Relaxed crystal structures

InAsSe3 (Cmc21), relaxed in HSE06+D3:
{"group": "Cmc2_1", "cell": {"a": 3.813, "b": 18.796, "c": 6.502}, "sites": [["In", "4a", 0, 0.1594, 0], ["As", "4a", 0, 0.3525, -0.0003], ["Se", "4a", 0, 0.0761, 0.345], ["Se", "4a", 0, 0.2504, 0.6529], ["Se", "4a", 0, 0.4204, 0.3219]]}

Bi3InSe6 (R3m), relaxed in HSE06+D3:
{"group": "R3m", "cell": {"a": 4.045, "c": 56.001}, "sites": [["Bi", "3a", 0, 0, 0], ["Bi", "3a", 0, 0, 0.1012], ["Bi", "3a", 0, 0, 0.5033], ["In", "3a", 0, 0, 0.6008], ["Se", "3a", 0, 0, 0.1978], ["Se", "3a", 0, 0, 0.2986], ["Se", "3a", 0, 0, 0.4063], ["Se", "3a", 0, 0, 0.6946], ["Se", "3a", 0, 0, 0.8019], ["Se", "3a", 0, 0, 0.9115]]}

Mg2In2Se5 (P-3m1), relaxed in HSE06+D3:
{"group": "P-3m1", "cell": {"a": 3.971, "c": 16.138}, "sites": [["Mg", "2d", "1/3", "2/3", 0.0957], ["In", "2d", "1/3", "2/3", 0.6693], ["Se", "1a", 0, 0, 0], ["Se", "2d", "1/3", "2/3", 0.4077], ["Se", "2d", "1/3", "2/3", 0.8227]]}

InGeSe3 (P-31m), relaxed in HSE06+D3:
{"group": "P-31m", "cell": {"a": 6.528, "c": 6.577}, "sites": [["In", "2c", "1/3", "2/3", 0], ["Ge", "2e", 0, 0, 0.1787], ["Se", "6k", 0.3475, 0, 0.2691]]}

BiInSe3 (R3m), relaxed in HSE06+D3:
{"group": "R3m", "cell": {"a": 4.002, "c": 27.674}, "sites": [["Bi", "3a", 0, 0, 0], ["In", "3a", 0, 0, 0.1992], ["Se", "3a", 0, 0, 0.3903], ["Se", "3a", 0, 0, 0.5952], ["Se", "3a", 0, 0, 0.8189]]}

InSiSe3 (P-31m), relaxed in HSE06+D3:
{"group": "P-31m", "cell": {"a": 6.443, "c": 6.569}, "sites": [["In", "2c", "1/3", "2/3", 0], ["Si", "2e", 0, 0, 0.1722], ["Se", "6k", 0.3379, 0, 0.2681]]}

InSiSe3 (R-3), relaxed in HSE06+D3:
{"group": "R-3", "cell": {"a": 6.444, "c": 19.65}, "sites": [["In", "6c", 0, 0, 0.3332], ["Si", "6c", 0, 0, 0.0577], ["Se", "18f", 0.3382, 0.0001, 0.0895]]}

InSnSe3 (P-31m), relaxed in HSE06+D3:
{"group": "P-31m", "cell": {"a": 6.709, "c": 6.738}, "sites": [["In", "2c", "1/3", "2/3", 0], ["Sn", "2e", 0, 0, 0.1981], ["Se", "6k", 0.37, 0, 0.2665]]}

InAsSe3 (R3m), relaxed in HSE06+D3:
{"group": "R3m", "cell": {"a": 3.833, "c": 26.922}, "sites": [["As", "3a", 0, 0, 0], ["In", "3a", 0, 0, 0.2031], ["Se", "3a", 0, 0, 0.3839], ["Se", "3a", 0, 0, 0.6028], ["Se", "3a", 0, 0, 0.8179]]}
